Relaxed surfaces of Na3Ca2BiO6 (Fddd)

Miller indices refer to the conventional cell with roughly a = 6.7 Å, b = 9.6 Å, c = 19.9 Å. A slab's termination, or an adsorbate's site, needn't be the most stable one. Unless it was free, the lattice is the bulk crystal's, which may come from another functional.

A (010) slab (6 Bi, 12 Ca, 18 Na and 36 O atoms), relaxed in r2SCAN:
72
Lattice="6.6954 0 0 -3.3477 9.967 0 0 0 27.5449" pbc="T T F"
Na 2.511 2.492 7.648
O 0.605 0.996 7.721
O 4.417 3.987 7.721
Ca -0.919 5.946 7.734
O -2.511 7.475 7.655
Ca 2.593 9.004 7.734
O 4.383 0.986 7.801
O 0.638 3.997 7.801
Na 2.57 5.777 7.791
Na -0.896 9.174 7.791
Bi -0.837 2.492 7.934
O 0.837 7.475 8.017
O -0.837 2.492 10.006
O -0.658 5.934 10.093
Na -2.511 7.475 10.073
Bi 0.837 7.475 10.145
O 2.332 9.017 10.093
Na 0.839 0.736 10.203
Ca 4.167 0.865 10.181
Ca 0.855 4.119 10.181
Na 4.182 4.248 10.203
O 2.335 5.932 10.211
O -0.661 9.018 10.211
O 2.511 2.492 10.438
O 0.837 7.475 12.279
O 4.011 0.955 12.535
Na -0.837 2.492 12.543
O 1.011 4.029 12.535
O 1.01 0.956 12.611
Bi 2.511 2.492 12.571
O 4.012 4.027 12.611
Na -0.837 5.747 12.566
Ca 2.511 5.878 12.573
Ca -0.837 9.072 12.573
Na 2.511 9.203 12.566
O -2.511 7.475 12.846
O 2.511 2.492 14.699
O 2.684 5.94 14.934
O -1.01 9.011 14.934
Na 4.185 0.764 14.979
Ca 0.837 0.895 14.972
Ca 4.184 4.089 14.972
Na 0.837 4.219 14.979
O -1.011 5.938 15.01
Bi -2.511 7.475 14.974
Na 0.837 7.475 15.002
O 2.684 9.012 15.01
O -0.837 2.492 15.266
O -2.511 7.475 17.107
O 0.661 0.949 17.333
O 4.361 4.035 17.333
Na 2.513 5.719 17.342
Na -0.839 9.231 17.342
Bi -0.837 2.492 17.4
Ca -0.855 5.848 17.364
Ca 2.529 9.102 17.364
O 4.364 0.95 17.452
Na 2.511 2.492 17.472
O 0.658 4.033 17.452
O 0.837 7.475 17.539
O -0.837 2.492 19.528
Bi 0.837 7.475 19.611
O -0.638 5.97 19.744
O 2.312 8.981 19.744
Na 0.896 0.793 19.754
Ca 4.102 0.963 19.811
Ca 0.919 4.021 19.811
Na 4.125 4.19 19.754
O 2.279 5.98 19.824
O -0.605 8.971 19.824
O 2.511 2.492 19.89
Na -2.511 7.475 19.897

A (103) slab (10 Bi, 20 Ca, 30 Na and 60 O atoms), relaxed in r2SCAN:
120
Lattice="9.595 0 0 0 14.1493 0 0 0 24.878" pbc="T T F"
O 8.33 0.015 7.627
O 8.718 4.656 7.631
Na 3.669 7.039 7.634
O 6.063 7.09 7.627
O 5.674 11.73 7.631
Na 1.129 14.113 7.634
Ca 8.41 2.248 7.737
Na 3.567 2.281 7.658
O 1.157 2.561 7.709
O 3.281 4.671 7.73
Na 5.83 4.74 7.675
O 1.144 6.753 7.745
Ca 8.281 6.972 7.689
Ca 5.982 9.323 7.737
Na 1.231 9.356 7.658
O 3.641 9.635 7.709
O 1.517 11.746 7.73
Na 8.563 11.814 7.675
O 3.653 13.827 7.745
Ca 6.111 14.047 7.689
O 6.031 2.278 7.92
Bi 1.208 4.645 7.883
O 8.361 9.353 7.92
Bi 3.59 11.72 7.883
O 5.951 0.142 10.026
O 1.216 4.678 9.961
Na 5.979 6.967 9.992
O 8.442 7.217 10.026
O 3.581 11.752 9.961
Na 8.414 14.042 9.992
Na 1.174 2.262 10.1
O 3.863 2.301 10.063
Bi 6.005 2.297 10.052
O 8.143 2.331 10.056
O 5.949 4.438 10.105
Ca 3.611 4.62 10.076
Na 8.353 4.712 10.129
Ca 1.195 7.073 10.125
Na 3.624 9.337 10.1
O 0.935 9.375 10.063
O 6.249 9.406 10.056
Bi 8.387 9.372 10.052
O 8.444 11.513 10.105
Ca 1.186 11.694 10.076
Na 6.04 11.787 10.129
Ca 3.602 14.148 10.125
O 3.542 6.973 10.304
O 1.256 14.048 10.304
O 6.044 2.304 12.201
O 8.348 9.379 12.201
Ca 8.393 2.24 12.39
Na 1.189 4.588 12.395
O 3.64 4.845 12.417
O 1.456 6.994 12.439
Bi 3.594 6.994 12.439
O 5.728 6.994 12.439
Na 8.39 6.994 12.439
Ca 6 9.315 12.39
Na 3.609 11.662 12.395
O 1.157 11.92 12.417
Bi 1.203 14.069 12.439
O 3.341 14.069 12.439
Na 6.003 14.069 12.439
O 8.664 14.069 12.439
O 1.157 2.068 12.461
Na 3.609 2.326 12.483
Ca 6 4.673 12.488
O 3.64 9.143 12.461
Na 1.189 9.4 12.483
Ca 8.393 11.748 12.488
O 8.348 4.609 12.677
O 6.044 11.684 12.677
O 3.542 7.015 14.574
O 1.256 14.089 14.574
Na 6.04 2.201 14.749
Na 8.353 9.276 14.749
Ca 1.186 2.294 14.802
O 8.444 2.475 14.773
O 0.935 4.613 14.815
O 6.249 4.582 14.822
Bi 8.387 4.616 14.826
Na 3.624 4.651 14.778
Ca 1.195 6.915 14.753
Ca 3.611 9.368 14.802
O 5.949 9.55 14.773
Na 1.174 11.726 14.778
O 3.863 11.687 14.815
Bi 6.005 11.691 14.826
O 8.143 11.657 14.822
Ca 3.602 13.989 14.753
O 3.581 2.236 14.917
O 8.442 6.771 14.852
Na 5.979 7.021 14.886
O 1.216 9.31 14.917
O 5.951 13.846 14.852
Na 8.414 14.095 14.886
Bi 3.59 2.268 16.995
O 8.361 4.635 16.958
Bi 1.208 9.343 16.995
O 6.031 11.71 16.958
O 3.653 0.16 17.133
O 1.517 2.242 17.148
Ca 5.982 4.665 17.141
O 1.144 7.235 17.133
O 3.281 9.317 17.148
Ca 8.41 11.74 17.141
Na 8.563 2.173 17.203
O 5.674 2.258 17.247
O 3.641 4.353 17.169
Na 1.231 4.632 17.22
Na 3.669 6.949 17.244
Ca 8.281 7.016 17.189
Na 5.83 9.248 17.203
O 8.718 9.332 17.247
O 1.157 11.427 17.169
Na 3.567 11.707 17.22
Na 1.129 14.024 17.244
Ca 6.111 14.09 17.189
O 6.063 6.898 17.251
O 8.33 13.973 17.251

A (102) slab (8 Bi, 16 Ca, 24 Na and 48 O atoms), relaxed in r2SCAN with the first 37 atoms held:
96
Lattice="9.595 0 0 4.7975 12.007 0 0 0 25.744" pbc="T T F"
Ca 10.794 9.341 10.793
O 8.433 9.185 10.895
Na 5.997 9.447 10.863
Na 3.598 7.075 11.287
O 6.262 7.075 11.287
Bi 8.396 7.075 11.287
O 10.529 7.075 11.287
Na 5.997 4.704 11.71
O 8.433 4.966 11.678
Ca 10.794 4.809 11.781
O 1.237 2.44 11.998
O 3.561 4.773 11.965
Ca 3.598 2.404 12.182
O 5.959 2.248 12.285
Na 8.396 2.51 12.253
Na 1.199 0.138 12.676
O 3.864 0.138 12.676
Bi 5.997 0.138 12.676
O 8.13 0.138 12.676
Na 13.193 9.774 13.1
O 10.757 10.036 13.068
Ca 8.396 9.879 13.17
O 8.358 7.51 13.388
O 6.035 9.843 13.354
Ca 5.997 7.475 13.572
Na 10.794 7.58 13.642
O 3.636 7.318 13.674
Bi 3.598 5.208 14.066
O 5.731 5.208 14.066
Na 8.396 5.208 14.066
O 11.06 5.208 14.066
Na 1.199 2.837 14.489
O 3.636 3.099 14.457
Ca 5.997 2.942 14.56
O 8.358 2.907 14.744
O 6.035 0.573 14.777
Ca 8.396 0.538 14.961
Na 8.233 1.241 7.556
O 5.924 1.359 7.602
Ca 3.707 1.322 7.664
O 1.277 1.439 7.811
Na 10.736 11.134 7.947
O 8.321 11.179 7.988
O 13.263 10.934 8.125
Ca 6.098 11.154 8.074
O 5.677 8.875 8.436
Na 8.551 8.935 8.471
O 11.122 8.882 8.507
Bi 3.594 8.912 8.672
Na 10.829 6.524 8.921
O 3.657 6.843 8.932
Ca 6.005 6.598 9.011
O 8.363 6.652 9.195
Ca 8.319 4.293 9.448
O 6.068 4.414 9.375
O 10.733 4.143 9.537
Na 3.676 4.413 9.5
Bi 1.209 2.034 9.829
O 8.651 2.026 9.807
O 3.354 2.065 9.844
Na 5.972 2.08 9.796
Na 8.414 11.633 10.321
O 5.933 11.901 10.301
Ca 13.184 11.791 10.39
O 10.847 11.686 10.611
O 13.173 9.379 10.698
Na 3.609 0.684 15.032
O 1.138 0.411 15.072
Na 10.77 10.321 15.408
Bi 6.003 10.297 15.461
O 8.128 10.266 15.482
O 13.467 10.277 15.465
O 5.948 8.173 15.944
Ca 3.607 7.992 16.013
Na 8.354 7.898 16.149
O 3.546 5.622 16.156
Ca 10.804 5.589 16.331
O 10.824 7.935 16.292
Na 6.024 5.683 16.399
O 8.451 5.416 16.453
Bi 8.367 3.353 16.752
Na 3.801 3.324 16.911
O 6.297 3.372 16.882
O 10.462 3.398 16.963
Ca 1.317 1.145 17.309
O 8.455 1.322 17.272
O 3.524 1.096 17.386
Na 5.924 1.064 17.38
O 6.042 10.817 17.546
O 10.787 10.73 17.721
Ca 8.421 10.919 17.702
Na 13.184 10.946 17.784
Bi 10.832 8.745 18.243
O 12.977 8.645 18.256
Na 5.839 8.696 18.319
O 8.713 8.72 18.396

A (102) slab (8 Bi, 16 Ca, 24 Na and 48 O atoms), relaxed in r2SCAN:
96
Lattice="9.595 0 0 4.7975 12.007 0 0 0 26.1021" pbc="T T F"
Na 5.74 6.353 7.447
O 3.487 6.322 7.615
Ca 10.987 6.4 7.602
O 8.462 6.258 7.709
O 10.485 4.243 8.143
Na 3.736 4.208 8.16
O 6.307 4.247 8.205
Bi 8.381 4.291 8.361
Ca 1.188 1.982 8.732
Na 6.028 1.957 8.66
O 8.444 2.227 8.669
O 3.563 2.03 8.918
O 6.056 11.798 9.045
Ca 8.267 11.731 9.134
Na 13.26 11.843 9.051
O 10.743 11.598 9.229
O 8.758 9.509 9.494
Na 5.729 9.578 9.502
O 12.884 9.577 9.606
Na 3.638 7.172 9.736
O 10.751 7.454 9.72
Bi 10.831 9.568 9.727
Ca 8.354 7.246 9.867
O 6.037 7.204 10.161
O 8.37 4.846 10.364
Ca 5.957 4.805 10.465
Na 10.842 4.848 10.532
O 3.635 4.583 10.596
O 1.452 2.523 10.987
Bi 3.592 2.503 11.001
O 5.737 2.526 11.015
Na 8.395 2.492 11.056
Na 1.164 0.157 11.393
O 3.649 0.392 11.405
Ca 5.995 0.301 11.55
O 8.321 0.229 11.743
O 10.815 9.895 11.768
O 5.943 9.73 11.918
Ca 13.203 9.887 11.915
Na 8.356 9.991 11.912
O 8.15 7.623 12.235
O 3.866 7.609 12.287
Bi 6.006 7.615 12.263
Na 10.778 7.577 12.316
Na 8.4 5.244 12.726
O 5.961 5.513 12.693
Ca 3.602 5.351 12.823
O 10.842 5.32 12.996
O 3.551 2.953 13.106
Ca 1.196 2.922 13.279
O 8.431 2.761 13.409
Na 5.993 3.029 13.376
O 0.931 0.665 13.815
Na 3.615 0.697 13.786
Bi 8.387 0.659 13.839
O 6.242 0.65 13.867
Na 10.834 10.289 14.19
Ca 5.987 10.394 14.187
O 13.247 10.55 14.185
O 8.375 10.385 14.334
O 6.071 8.045 14.359
Ca 8.398 7.972 14.552
O 10.743 7.881 14.697
Na 3.633 8.117 14.709
Na 5.998 5.781 15.046
O 8.656 5.747 15.087
O 3.345 5.75 15.115
Bi 10.801 5.77 15.101
O 10.758 3.691 15.506
Na 3.551 3.425 15.571
Ca 8.435 3.469 15.637
O 6.023 3.428 15.738
O 8.356 1.069 15.941
Ca 6.038 1.028 16.235
O 3.641 0.819 16.382
Na 1.159 1.101 16.366
Bi 8.359 10.712 16.376
O 6.306 10.703 16.496
Na 13.461 10.703 16.6
O 10.432 10.772 16.608
O 8.447 8.683 16.873
Ca 10.923 8.55 16.968
Na 5.93 8.438 17.051
O 3.539 8.483 17.057
O 10.829 6.243 17.184
O 5.949 6.046 17.433
Ca 3.609 6.292 17.37
Na 8.365 6.317 17.442
Bi 6.011 3.982 17.741
O 8.086 4.027 17.897
Na 10.657 4.066 17.942
O 3.908 4.03 17.959
O 5.93 2.015 18.393
Ca 3.406 1.873 18.5
O 1.31 1.952 18.487
Na 8.652 1.921 18.655

A (001) slab (4 Bi, 8 Ca, 12 Na and 24 O atoms), relaxed in r2SCAN:
48
Lattice="5.8501 0 0 -2.0186 5.4907 0 0 0 33.4352" pbc="T T F"
Na -1.514 4.118 7.662
O 4.395 0.17 7.78
Ca 2.42 1.373 7.778
O 0.446 2.575 7.78
O 1.288 0.118 9.217
Bi -0.505 1.373 9.199
O 3.553 2.627 9.217
Na 1.411 4.118 9.242
O 4.536 0.137 10.776
O 0.305 2.608 10.776
Ca -1.514 4.118 10.857
Na 2.42 1.373 11.005
Na 1.411 4.118 12.489
Ca -0.505 1.373 12.614
O 3.503 2.866 12.693
O -0.681 5.37 12.693
Na 2.42 1.373 14.23
O 0.234 2.899 14.226
Bi -1.514 4.118 14.227
O 2.588 5.337 14.226
O 3.446 2.907 15.759
Ca 1.411 4.118 15.831
O -0.624 5.329 15.759
Na -0.505 1.373 15.957
Na 2.42 1.373 17.478
Ca -1.514 4.118 17.604
O 0.521 2.907 17.676
O 2.301 5.329 17.676
Na -0.505 1.373 19.205
O 3.159 2.899 19.209
Bi 1.411 4.118 19.208
O -0.337 5.337 19.209
O 0.578 2.866 20.742
O 2.244 5.37 20.742
Ca 2.42 1.373 20.821
Na -1.514 4.118 20.946
Na -0.505 1.373 22.43
Ca 1.411 4.118 22.578
O 1.611 0.137 22.659
O 3.23 2.608 22.659
O 4.213 0.118 24.218
Bi 2.42 1.373 24.236
O 0.628 2.627 24.218
Na -1.514 4.118 24.194
O 1.47 0.17 25.655
Ca -0.505 1.373 25.658
O 3.371 2.575 25.655
Na 1.411 4.118 25.773

A (010) slab (10 Bi, 20 Ca, 30 Na and 60 O atoms), relaxed in r2SCAN with the first 48 atoms held:
120
Lattice="6.6954 0 0 -3.3477 9.967 0 0 0 37.14" pbc="T T F"
O 2.511 2.492 14.706
O 2.683 5.943 14.934
O -1.009 9.008 14.934
Na 4.185 0.759 14.972
Ca 0.837 0.886 14.972
Ca 4.185 4.097 14.972
Na 0.837 4.224 14.972
O -1.009 5.943 15.009
Bi -2.511 7.475 14.972
Na 0.837 7.475 14.972
O 2.683 9.008 15.009
O -0.837 2.492 15.237
O -2.511 7.475 17.105
O 0.664 0.959 17.333
O 4.357 4.024 17.333
O 4.357 0.959 17.408
Bi -0.837 2.492 17.371
Na 2.511 2.492 17.371
O 0.664 4.024 17.408
Na 2.511 5.743 17.371
Ca -0.837 5.87 17.371
Ca 2.511 9.081 17.371
Na -0.837 9.208 17.371
O 0.837 7.475 17.636
O -0.837 2.492 19.504
O -0.664 5.943 19.732
O 2.338 9.008 19.732
Na 0.837 0.759 19.769
Ca 4.185 0.886 19.769
Ca 0.837 4.097 19.769
Na 4.185 4.224 19.769
O 2.338 5.943 19.807
Na -2.511 7.475 19.769
Bi 0.837 7.475 19.769
O -0.664 9.008 19.807
O 2.511 2.492 20.035
O 0.837 7.475 21.903
O 4.012 0.959 22.13
O 1.009 4.024 22.13
O 1.009 0.959 22.206
Na -0.837 2.492 22.168
Bi 2.511 2.492 22.168
O 4.012 4.024 22.206
Na -0.837 5.743 22.168
Ca 2.511 5.87 22.168
Ca -0.837 9.081 22.168
Na 2.511 9.208 22.168
O -2.511 7.475 22.434
Na 2.511 2.492 7.647
O 0.605 0.997 7.721
O 4.416 3.987 7.721
Ca -0.92 5.946 7.735
O -2.511 7.475 7.657
Ca 2.594 9.004 7.735
O 4.384 0.986 7.802
O 0.638 3.998 7.802
Na 2.569 5.777 7.793
Na -0.895 9.174 7.793
Bi -0.837 2.492 7.934
O 0.837 7.475 8.017
O -0.837 2.492 10.006
O -0.657 5.934 10.094
Na -2.511 7.475 10.073
Bi 0.837 7.475 10.146
O 2.331 9.017 10.094
Na 0.839 0.738 10.203
Ca 4.167 0.867 10.182
Ca 0.855 4.117 10.182
Na 4.183 4.246 10.203
O 2.334 5.932 10.211
O -0.66 9.018 10.211
O 2.511 2.492 10.44
O 0.837 7.475 12.281
O 4.009 0.954 12.535
O 1.012 4.029 12.535
O 1.011 0.956 12.612
Na -0.837 2.492 12.557
Bi 2.511 2.492 12.575
O 4.01 4.028 12.612
Na -0.838 5.747 12.564
Ca 2.513 5.878 12.57
Ca -0.839 9.072 12.57
Na 2.511 9.203 12.564
O -2.511 7.475 12.842
O 2.511 2.492 24.298
O 2.685 5.939 24.528
O -1.011 9.011 24.528
Na 4.184 0.764 24.576
Ca 0.839 0.895 24.57
Ca 4.182 4.089 24.57
Na 0.838 4.22 24.576
O -1.012 5.938 24.605
Bi -2.511 7.475 24.565
Na 0.837 7.475 24.582
O 2.686 9.013 24.605
O -0.837 2.492 24.859
O -2.511 7.475 26.7
O 0.66 0.949 26.929
O 4.362 4.035 26.929
Na 2.513 5.721 26.937
Na -0.839 9.229 26.937
O 4.364 0.95 27.046
Bi -0.837 2.492 26.994
O 0.657 4.033 27.046
Ca -0.855 5.85 26.958
Ca 2.529 9.1 26.958
Na 2.511 2.492 27.067
O 0.837 7.475 27.134
O -0.837 2.492 29.123
Bi 0.837 7.475 29.206
Na 0.895 0.793 29.347
Na 4.127 4.19 29.347
O -0.638 5.969 29.338
O 2.312 8.981 29.338
Ca 4.102 0.963 29.405
Ca 0.92 4.021 29.405
O 2.279 5.98 29.419
O -0.605 8.97 29.419
O 2.511 2.492 29.483
Na -2.511 7.475 29.493

A (103) slab (16 Bi, 32 Ca, 48 Na and 96 O atoms), relaxed in r2SCAN with the first 64 atoms held:
192
Lattice="9.595 0 0 0 14.1493 0 0 0 31.9525" pbc="T T F"
O 1.162 2.065 12.469
Na 3.598 2.328 12.49
Ca 5.997 4.675 12.478
O 3.636 9.139 12.469
Na 1.199 9.402 12.49
Ca 8.396 11.75 12.478
O 8.358 4.604 12.652
O 6.035 11.678 12.652
O 3.561 7.008 14.584
O 1.237 14.083 14.584
Na 5.997 2.209 14.747
Na 8.396 9.284 14.747
Ca 1.199 2.299 14.837
O 8.433 2.473 14.767
O 0.934 4.618 14.797
Na 3.598 4.618 14.797
O 6.262 4.618 14.797
Bi 8.396 4.618 14.797
O 8.433 6.763 14.827
Ca 1.199 6.937 14.758
Na 5.997 7.026 14.848
Ca 3.598 9.373 14.837
O 5.959 9.547 14.767
Na 1.199 11.692 14.797
O 3.864 11.692 14.797
Bi 5.997 11.692 14.797
O 8.13 11.692 14.797
O 5.959 13.838 14.827
Ca 3.598 14.012 14.758
Na 8.396 14.101 14.848
O 3.561 2.228 15.01
O 1.237 9.302 15.01
O 8.358 4.632 16.943
O 6.035 11.706 16.943
O 3.636 0.096 17.125
Ca 5.997 4.561 17.116
Na 3.598 6.908 17.105
O 1.162 7.171 17.125
Ca 8.396 11.635 17.116
Na 1.199 13.983 17.105
O 1.465 2.242 17.155
Bi 3.598 2.242 17.155
O 5.731 2.242 17.155
Na 8.396 2.242 17.155
O 3.636 4.387 17.186
Na 1.199 4.65 17.206
Ca 8.396 6.997 17.195
Bi 1.199 9.316 17.155
O 3.333 9.316 17.155
Na 5.997 9.316 17.155
O 8.661 9.316 17.155
O 1.162 11.462 17.186
Na 3.598 11.725 17.206
Ca 5.997 14.072 17.195
O 6.035 6.926 17.368
O 8.358 14.001 17.368
O 3.561 2.256 19.301
O 1.237 9.33 19.301
Ca 1.199 2.185 19.474
Na 8.396 4.532 19.463
O 5.959 4.795 19.483
Ca 3.598 9.259 19.474
Na 5.997 11.606 19.463
O 8.433 11.87 19.483
O 8.328 0.016 7.625
O 8.72 4.656 7.627
Na 3.669 7.038 7.628
O 6.065 7.091 7.625
O 5.672 11.731 7.627
Na 1.129 14.113 7.628
Ca 8.409 2.248 7.736
Na 3.565 2.28 7.659
O 1.156 2.56 7.71
O 3.281 4.671 7.73
Na 5.828 4.741 7.674
O 1.146 6.753 7.746
Ca 8.284 6.973 7.688
Ca 5.984 9.323 7.736
Na 1.232 9.355 7.659
O 3.642 9.635 7.71
O 1.516 11.745 7.73
Na 8.564 11.816 7.674
O 3.651 13.828 7.746
Ca 6.109 14.047 7.688
O 6.029 2.278 7.918
Bi 1.209 4.645 7.883
O 8.364 9.352 7.918
Bi 3.589 11.719 7.883
O 5.947 0.143 10.025
O 1.218 4.678 9.96
Na 5.977 6.969 9.988
O 8.446 7.218 10.025
O 3.579 11.753 9.96
Na 8.415 14.044 9.988
Ca 3.599 -0.001 10.126
Na 1.179 2.261 10.102
O 3.858 2.301 10.064
Bi 6.002 2.298 10.05
O 8.139 2.33 10.054
O 5.946 4.438 10.1
Ca 3.61 4.621 10.076
Na 8.354 4.71 10.128
Ca 1.198 7.073 10.126
Na 3.618 9.336 10.102
O 0.939 9.376 10.064
O 6.254 9.404 10.054
Bi 8.391 9.373 10.05
O 8.447 11.513 10.1
Ca 1.188 11.696 10.076
Na 6.038 11.784 10.128
O 3.543 6.972 10.308
O 1.254 14.047 10.308
O 6.039 2.306 12.201
O 8.354 9.381 12.201
Ca 8.395 2.24 12.387
Na 1.193 4.589 12.394
O 3.64 4.845 12.422
O 1.462 7.001 12.445
Bi 3.597 6.994 12.445
O 5.731 6.996 12.434
Na 8.392 6.995 12.428
Ca 5.998 9.315 12.387
Na 3.605 11.663 12.394
O 1.157 11.92 12.422
Bi 1.2 14.069 12.445
O 3.336 14.076 12.445
Na 6.001 14.069 12.428
O 8.662 14.07 12.434
O 8.438 2.015 19.531
Na 1.203 6.939 19.524
O 3.864 6.939 19.518
Bi 5.998 6.94 19.508
O 8.133 6.933 19.508
O 5.955 9.089 19.531
O 0.933 14.013 19.518
Na 3.594 14.014 19.524
O 6.259 14.008 19.508
Bi 8.395 14.014 19.508
Na 5.99 2.271 19.558
Ca 3.597 4.619 19.566
Na 8.402 9.345 19.558
Ca 1.2 11.694 19.566
O 1.241 4.554 19.752
O 3.556 11.628 19.752
O 6.052 6.962 21.644
O 8.341 14.037 21.644
Na 3.557 2.15 21.824
Ca 8.397 6.861 21.826
Na 1.241 9.224 21.824
Ca 5.996 13.935 21.826
Ca 8.407 2.238 21.877
O 1.148 2.421 21.853
O 3.342 4.53 21.898
Bi 1.204 4.562 21.902
Na 5.977 4.599 21.85
O 8.656 4.558 21.888
O 1.149 6.716 21.928
Ca 5.985 9.313 21.877
O 3.649 9.496 21.853
O 1.456 11.605 21.898
Bi 3.593 11.636 21.902
O 5.737 11.633 21.888
Na 8.416 11.673 21.85
O 3.648 13.791 21.928
O 6.016 2.182 21.992
Na 3.618 6.965 21.964
O 8.377 9.256 21.992
Na 1.18 14.039 21.964
O 1.231 4.582 24.034
O 3.566 11.656 24.034
Bi 6.006 2.215 24.069
Bi 8.386 9.289 24.069
O 5.944 0.107 24.206
O 8.079 2.189 24.223
O 5.954 4.299 24.242
Ca 3.611 4.611 24.216
O 8.449 7.181 24.206
O 6.314 9.263 24.223
O 8.439 11.374 24.242
Ca 1.186 11.686 24.216
Na 1.031 2.119 24.278
O 3.923 2.204 24.325
Na 8.363 4.579 24.294
O 3.53 6.843 24.327
Na 5.926 6.896 24.325
Ca 1.311 6.961 24.264
Na 3.767 9.193 24.278
O 0.875 9.278 24.325
Na 6.03 11.654 24.294
O 1.268 13.918 24.327
Ca 3.486 14.036 24.264
Na 8.466 13.97 24.325
